Relaxed structures from a DFT study of these cases:
- the reaction thiophene → C4H4S* (with its ring open) on bare Mo(110)
- thiophene adsorbed on bare Mo(110)

They can include metastable forms and reference structures, such as a clean host or a free molecule. Learned potentials proposed many of the starting structures, and made any amorphous part.

A slab (C4H4Mo64S), relaxed in r2SCAN+rVV10 with the first 32 atoms held:
73
Lattice="10.8912 0 0 -3.6304 10.2683 0 0 0 25" pbc="T T F"
Mo 0.908 1.284 6
Mo 3.63 1.284 6
Mo 6.353 1.284 6
Mo 9.076 1.284 6
Mo 0 3.851 6
Mo 2.723 3.851 6
Mo 5.446 3.851 6
Mo 8.168 3.851 6
Mo -0.908 6.418 6
Mo 1.815 6.418 6
Mo 4.538 6.418 6
Mo 7.261 6.418 6
Mo -1.815 8.985 6
Mo 0.908 8.985 6
Mo 3.63 8.985 6
Mo 6.353 8.985 6
Mo 0 0 8.223
Mo 2.723 0 8.223
Mo 5.446 0 8.223
Mo 8.168 0 8.223
Mo -0.908 2.567 8.223
Mo 1.815 2.567 8.223
Mo 4.538 2.567 8.223
Mo 7.261 2.567 8.223
Mo -1.815 5.134 8.223
Mo 0.908 5.134 8.223
Mo 3.63 5.134 8.223
Mo 6.353 5.134 8.223
Mo -2.723 7.701 8.223
Mo 0 7.701 8.223
Mo 2.723 7.701 8.223
Mo 5.446 7.701 8.223
Mo 3.63 1.285 10.45
Mo 6.349 1.286 10.447
Mo 2.717 3.832 10.436
Mo 8.166 3.85 10.447
Mo -0.911 6.419 10.448
Mo 4.518 6.422 10.44
Mo 3.649 8.994 10.444
Mo 6.359 8.998 10.438
Mo 0.906 1.282 10.467
Mo 9.069 1.293 10.464
Mo -0.002 3.854 10.465
Mo 5.438 3.857 10.458
Mo 1.82 6.414 10.46
Mo 7.247 6.423 10.461
Mo -1.811 8.98 10.452
Mo 0.919 8.971 10.458
Mo 0.004 0.001 12.569
Mo 2.726 0.007 12.595
Mo 5.422 0.009 12.575
Mo 8.161 0.032 12.586
Mo 1.808 2.554 12.586
Mo 4.527 2.574 12.589
Mo 7.242 2.574 12.592
Mo 9.976 2.572 12.594
Mo 0.887 5.14 12.569
Mo 3.612 5.092 12.633
Mo 6.386 5.119 12.611
Mo 9.054 5.136 12.59
Mo -2.692 7.706 12.582
Mo -0.028 7.694 12.598
Mo 5.454 7.717 12.668
Mo 2.692 7.765 12.719
C 5.258 6.127 14.492
C 4.219 8.265 14.73
C 5.468 7.544 14.806
H 5.983 5.426 14.938
C 3.009 7.439 14.855
S 3.524 5.709 15.006
H 4.179 9.289 15.102
H 6.296 7.886 15.416
H 2.243 7.722 15.57

A slab (C4H4Mo64S), relaxed in r2SCAN+rVV10 with the first 32 atoms held:
73
Lattice="10.8912 0 0 -3.6304 10.2683 0 0 0 25" pbc="T T F"
Mo 0.908 1.284 6
Mo 3.63 1.284 6
Mo 6.353 1.284 6
Mo 9.076 1.284 6
Mo 0 3.851 6
Mo 2.723 3.851 6
Mo 5.446 3.851 6
Mo 8.168 3.851 6
Mo -0.908 6.418 6
Mo 1.815 6.418 6
Mo 4.538 6.418 6
Mo 7.261 6.418 6
Mo -1.815 8.985 6
Mo 0.908 8.985 6
Mo 3.63 8.985 6
Mo 6.353 8.985 6
Mo 0 0 8.223
Mo 2.723 0 8.223
Mo 5.446 0 8.223
Mo 8.168 0 8.223
Mo -0.908 2.567 8.223
Mo 1.815 2.567 8.223
Mo 4.538 2.567 8.223
Mo 7.261 2.567 8.223
Mo -1.815 5.134 8.223
Mo 0.908 5.134 8.223
Mo 3.63 5.134 8.223
Mo 6.353 5.134 8.223
Mo -2.723 7.701 8.223
Mo 0 7.701 8.223
Mo 2.723 7.701 8.223
Mo 5.446 7.701 8.223
Mo 0.929 1.29 10.446
Mo 3.646 1.284 10.439
Mo 8.161 3.856 10.442
Mo 4.53 6.401 10.433
Mo 7.244 6.403 10.426
Mo 0.906 8.99 10.448
Mo 3.616 8.96 10.42
Mo 6.373 1.273 10.467
Mo 9.07 1.275 10.457
Mo -0.01 3.849 10.461
Mo 5.449 3.838 10.462
Mo 2.728 3.856 10.461
Mo -0.923 6.43 10.471
Mo 1.806 6.411 10.451
Mo -1.822 8.996 10.47
Mo 6.356 8.983 10.484
Mo -0.915 2.613 12.555
Mo 1.854 2.606 12.56
Mo 4.531 2.551 12.589
Mo 7.246 2.605 12.602
Mo 0.906 5.129 12.595
Mo 6.372 5.106 12.574
Mo 3.656 5.162 12.571
Mo 9.056 5.174 12.598
Mo 0.071 7.664 12.584
Mo 2.702 7.702 12.565
Mo 5.475 7.762 12.633
Mo -0.91 10.226 12.631
Mo 1.825 10.26 12.579
Mo 0.063 0.113 12.653
Mo 4.527 10.221 12.709
Mo 8.14 7.632 12.768
C -2.29 9.412 14.154
S 9.458 0.494 14.637
C 5.461 8.982 14.612
H -1.321 9.742 14.634
C 6.597 8.012 14.722
C -2.895 8.356 14.887
H 6.314 7.138 15.306
H 4.656 8.751 15.308
H -2.336 7.813 15.647

A slab (C4H4Mo64S), relaxed in r2SCAN+rVV10 with the first 32 atoms held:
73
Lattice="10.8912 0 0 -3.6304 10.2683 0 0 0 25" pbc="T T F"
Mo 0.908 1.284 6
Mo 3.63 1.284 6
Mo 6.353 1.284 6
Mo 9.076 1.284 6
Mo 0 3.851 6
Mo 2.723 3.851 6
Mo 5.446 3.851 6
Mo 8.168 3.851 6
Mo -0.908 6.418 6
Mo 1.815 6.418 6
Mo 4.538 6.418 6
Mo 7.261 6.418 6
Mo -1.815 8.985 6
Mo 0.908 8.985 6
Mo 3.63 8.985 6
Mo 6.353 8.985 6
Mo 0 0 8.223
Mo 2.723 0 8.223
Mo 5.446 0 8.223
Mo 8.168 0 8.223
Mo -0.908 2.567 8.223
Mo 1.815 2.567 8.223
Mo 4.538 2.567 8.223
Mo 7.261 2.567 8.223
Mo -1.815 5.134 8.223
Mo 0.908 5.134 8.223
Mo 3.63 5.134 8.223
Mo 6.353 5.134 8.223
Mo -2.723 7.701 8.223
Mo 0 7.701 8.223
Mo 2.723 7.701 8.223
Mo 5.446 7.701 8.223
Mo 6.358 1.281 10.444
Mo 2.706 3.847 10.446
Mo 7.278 6.421 10.445
Mo 3.625 8.987 10.445
Mo 0.907 1.283 10.459
Mo 3.634 1.281 10.457
Mo 9.077 1.283 10.452
Mo -0.001 3.852 10.451
Mo 5.44 3.858 10.463
Mo 8.164 3.856 10.454
Mo -0.907 6.417 10.451
Mo 1.819 6.413 10.455
Mo 4.543 6.41 10.463
Mo -1.815 8.987 10.46
Mo 0.906 8.985 10.451
Mo 6.349 8.987 10.456
Mo 5.449 7.733 12.549
Mo 0.004 0.001 12.592
Mo 8.161 0.01 12.595
Mo 4.537 2.534 12.55
Mo 7.272 2.543 12.587
Mo 1.805 2.57 12.585
Mo 9.982 2.566 12.59
Mo 0.909 5.136 12.592
Mo 9.072 5.133 12.592
Mo -2.715 7.697 12.586
Mo 0.001 7.703 12.589
Mo 2.712 7.724 12.588
Mo -0.912 10.267 12.592
Mo 1.823 10.26 12.595
Mo 6.386 5.099 12.653
Mo 3.597 5.169 12.653
S 4.992 5.128 14.68
H 5.096 2.84 15.583
H 4.89 7.416 15.583
C 5.042 3.872 15.898
C 4.945 6.384 15.898
C 5.025 4.409 17.136
C 4.967 5.847 17.136
H 5.052 3.818 18.042
H 4.943 6.439 18.041

A slab (C4H4Mo64S), relaxed in r2SCAN+rVV10 with the first 32 atoms held:
73
Lattice="10.8912 0 0 -3.6304 10.2683 0 0 0 25" pbc="T T F"
Mo 0.908 1.284 6
Mo 3.63 1.284 6
Mo 6.353 1.284 6
Mo 9.076 1.284 6
Mo 0 3.851 6
Mo 2.723 3.851 6
Mo 5.446 3.851 6
Mo 8.168 3.851 6
Mo -0.908 6.418 6
Mo 1.815 6.418 6
Mo 4.538 6.418 6
Mo 7.261 6.418 6
Mo -1.815 8.985 6
Mo 0.908 8.985 6
Mo 3.63 8.985 6
Mo 6.353 8.985 6
Mo 0 0 8.223
Mo 2.723 0 8.223
Mo 5.446 0 8.223
Mo 8.168 0 8.223
Mo -0.908 2.567 8.223
Mo 1.815 2.567 8.223
Mo 4.538 2.567 8.223
Mo 7.261 2.567 8.223
Mo -1.815 5.134 8.223
Mo 0.908 5.134 8.223
Mo 3.63 5.134 8.223
Mo 6.353 5.134 8.223
Mo -2.723 7.701 8.223
Mo 0 7.701 8.223
Mo 2.723 7.701 8.223
Mo 5.446 7.701 8.223
Mo 0.9 1.275 10.44
Mo 6.351 1.285 10.438
Mo 2.716 3.855 10.44
Mo 8.161 3.853 10.438
Mo 4.544 6.426 10.439
Mo 0.903 8.99 10.438
Mo 3.612 1.286 10.46
Mo 9.072 1.287 10.459
Mo 0.003 3.841 10.45
Mo 5.437 3.867 10.461
Mo -0.896 6.41 10.454
Mo 1.826 6.418 10.451
Mo 7.266 6.417 10.46
Mo -1.813 8.98 10.461
Mo 3.626 8.987 10.458
Mo 6.354 8.984 10.465
Mo 5.432 0 12.587
Mo 8.161 0.006 12.586
Mo 4.598 2.527 12.605
Mo 7.255 2.58 12.587
Mo 9.948 2.565 12.561
Mo 6.382 5.147 12.582
Mo 9.072 5.131 12.58
Mo 0 7.705 12.58
Mo 2.712 7.735 12.561
Mo 5.455 7.708 12.581
Mo 8.159 7.706 12.601
Mo -0.909 10.236 12.582
Mo 7.256 10.256 12.581
Mo 1.764 2.531 12.7
Mo 0.917 5.127 12.669
Mo 3.647 5.196 12.7
C 2.02 2.705 14.849
S 3.776 3.103 14.844
C 1.292 3.973 14.758
C 3.57 4.892 14.847
C 2.134 5.161 14.759
H 0.305 4.025 15.204
H 1.759 6.074 15.206
H 1.724 1.962 15.58
H 4.175 5.417 15.577

A slab (C4H4Mo64S), relaxed in r2SCAN+rVV10 with the first 32 atoms held:
73
Lattice="10.8912 0 0 -3.6304 10.2683 0 0 0 25" pbc="T T F"
Mo 0.908 1.284 6
Mo 3.63 1.284 6
Mo 6.353 1.284 6
Mo 9.076 1.284 6
Mo 0 3.851 6
Mo 2.723 3.851 6
Mo 5.446 3.851 6
Mo 8.168 3.851 6
Mo -0.908 6.418 6
Mo 1.815 6.418 6
Mo 4.538 6.418 6
Mo 7.261 6.418 6
Mo -1.815 8.985 6
Mo 0.908 8.985 6
Mo 3.63 8.985 6
Mo 6.353 8.985 6
Mo 0 0 8.223
Mo 2.723 0 8.223
Mo 5.446 0 8.223
Mo 8.168 0 8.223
Mo -0.908 2.567 8.223
Mo 1.815 2.567 8.223
Mo 4.538 2.567 8.223
Mo 7.261 2.567 8.223
Mo -1.815 5.134 8.223
Mo 0.908 5.134 8.223
Mo 3.63 5.134 8.223
Mo 6.353 5.134 8.223
Mo -2.723 7.701 8.223
Mo 0 7.701 8.223
Mo 2.723 7.701 8.223
Mo 5.446 7.701 8.223
Mo 0.904 1.256 10.441
Mo 3.625 1.278 10.449
Mo 6.347 1.283 10.447
Mo 0.003 3.828 10.437
Mo 2.715 3.836 10.441
Mo 7.269 6.421 10.447
Mo -1.814 8.979 10.449
Mo 3.646 8.999 10.434
Mo 6.371 8.987 10.448
Mo 9.074 1.282 10.464
Mo 5.434 3.859 10.474
Mo 8.17 3.854 10.451
Mo -0.902 6.418 10.457
Mo 1.844 6.399 10.463
Mo 4.539 6.433 10.452
Mo 0.903 8.98 10.457
Mo 2.729 0.015 12.586
Mo 5.454 0.008 12.597
Mo 8.155 0.003 12.567
Mo 4.6 2.529 12.595
Mo 1.83 2.56 12.616
Mo 7.275 2.56 12.613
Mo 9.972 2.558 12.563
Mo 0.859 5.14 12.629
Mo 6.417 5.085 12.592
Mo 9.071 5.132 12.596
Mo 5.43 7.662 12.604
Mo 8.167 7.684 12.594
Mo -0.044 7.753 12.616
Mo -3.619 10.255 12.577
Mo 3.73 5.129 12.746
Mo 2.661 7.759 12.653
C 3.95 6.765 14.168
S 2.278 4.167 14.47
H 4.921 7.165 14.596
C 1.03 5.465 14.744
C 1.485 6.854 14.742
C 2.835 7.346 14.851
H 0.742 7.523 15.192
H 0.276 5.182 15.474
H 2.981 8.233 15.464

A slab (C4H4Mo64S), relaxed in r2SCAN+rVV10 with the first 32 atoms held:
73
Lattice="10.8912 0 0 -3.6304 10.2683 0 0 0 25" pbc="T T F"
Mo 0.908 1.284 6
Mo 3.63 1.284 6
Mo 6.353 1.284 6
Mo 9.076 1.284 6
Mo 0 3.851 6
Mo 2.723 3.851 6
Mo 5.446 3.851 6
Mo 8.168 3.851 6
Mo -0.908 6.418 6
Mo 1.815 6.418 6
Mo 4.538 6.418 6
Mo 7.261 6.418 6
Mo -1.815 8.985 6
Mo 0.908 8.985 6
Mo 3.63 8.985 6
Mo 6.353 8.985 6
Mo 0 0 8.223
Mo 2.723 0 8.223
Mo 5.446 0 8.223
Mo 8.168 0 8.223
Mo -0.908 2.567 8.223
Mo 1.815 2.567 8.223
Mo 4.538 2.567 8.223
Mo 7.261 2.567 8.223
Mo -1.815 5.134 8.223
Mo 0.908 5.134 8.223
Mo 3.63 5.134 8.223
Mo 6.353 5.134 8.223
Mo -2.723 7.701 8.223
Mo 0 7.701 8.223
Mo 2.723 7.701 8.223
Mo 5.446 7.701 8.223
Mo 3.636 1.275 10.432
Mo 9.074 1.281 10.444
Mo 5.441 3.848 10.442
Mo 8.164 3.823 10.435
Mo 1.812 6.438 10.445
Mo -1.812 8.987 10.45
Mo 0.913 9 10.431
Mo 6.349 8.987 10.447
Mo 0.887 1.288 10.458
Mo 6.351 1.28 10.461
Mo -0.005 3.869 10.501
Mo 2.71 3.863 10.46
Mo -0.888 6.417 10.459
Mo 4.533 6.416 10.452
Mo 7.261 6.416 10.456
Mo 3.635 8.989 10.463
Mo 8.175 0.007 12.582
Mo 1.89 2.489 12.586
Mo 4.53 2.571 12.582
Mo 7.247 2.563 12.563
Mo 3.641 5.133 12.584
Mo 6.331 5.147 12.586
Mo -0.045 7.676 12.626
Mo 2.72 7.702 12.565
Mo 5.429 7.694 12.603
Mo 8.082 7.76 12.572
Mo -0.901 10.234 12.579
Mo 1.801 10.26 12.58
Mo 7.249 10.255 12.579
Mo 9.965 2.602 12.745
Mo 8.971 5.154 12.674
Mo 0.949 5.165 12.767
C -0.472 6.115 14.13
S 1.083 3.522 14.582
H -0.393 7.174 14.558
C -0.603 3 14.886
C -1.495 5.419 14.867
C 9.273 4.003 14.975
H 8.347 3.671 15.439
H 8.653 5.996 15.414
H -0.687 2.142 15.546

A slab (C4H4Mo64S), relaxed in r2SCAN+rVV10 with the first 32 atoms held:
73
Lattice="10.8912 0 0 -3.6304 10.2683 0 0 0 25" pbc="T T F"
Mo 0.908 1.284 6
Mo 3.63 1.284 6
Mo 6.353 1.284 6
Mo 9.076 1.284 6
Mo 0 3.851 6
Mo 2.723 3.851 6
Mo 5.446 3.851 6
Mo 8.168 3.851 6
Mo -0.908 6.418 6
Mo 1.815 6.418 6
Mo 4.538 6.418 6
Mo 7.261 6.418 6
Mo -1.815 8.985 6
Mo 0.908 8.985 6
Mo 3.63 8.985 6
Mo 6.353 8.985 6
Mo 0 0 8.223
Mo 2.723 0 8.223
Mo 5.446 0 8.223
Mo 8.168 0 8.223
Mo -0.908 2.567 8.223
Mo 1.815 2.567 8.223
Mo 4.538 2.567 8.223
Mo 7.261 2.567 8.223
Mo -1.815 5.134 8.223
Mo 0.908 5.134 8.223
Mo 3.63 5.134 8.223
Mo 6.353 5.134 8.223
Mo -2.723 7.701 8.223
Mo 0 7.701 8.223
Mo 2.723 7.701 8.223
Mo 5.446 7.701 8.223
Mo 9.078 1.28 10.447
Mo 5.43 3.838 10.436
Mo -0.905 6.438 10.444
Mo 1.82 6.414 10.447
Mo 7.271 6.4 10.44
Mo -1.804 8.994 10.438
Mo 3.631 8.982 10.446
Mo 0.902 1.286 10.452
Mo 3.629 1.28 10.467
Mo 6.357 1.282 10.465
Mo -0.018 3.856 10.458
Mo 2.724 3.851 10.45
Mo 8.163 3.855 10.46
Mo 4.547 6.414 10.458
Mo 0.919 8.98 10.464
Mo 6.363 8.974 10.461
Mo -0.006 0.033 12.581
Mo 2.724 0.004 12.569
Mo 7.274 2.55 12.568
Mo 9.984 2.54 12.596
Mo 1.822 2.572 12.594
Mo 4.529 2.557 12.584
Mo 0.924 5.116 12.575
Mo 3.641 5.127 12.591
Mo 6.317 5.101 12.632
Mo 0.033 7.705 12.585
Mo 2.736 7.687 12.592
Mo 5.422 7.727 12.611
Mo 4.546 10.248 12.59
Mo 1.823 10.262 12.595
Mo -1.745 5.129 12.721
Mo -2.71 7.714 12.667
C 6.748 7.014 14.496
C -1.782 6.738 14.733
C 8.017 7.678 14.808
C 8.727 5.323 14.856
H 5.846 7.466 14.94
S 6.924 5.238 15.008
H -0.802 7.038 15.104
H -2.823 8.576 15.413
H -1.644 4.692 15.57
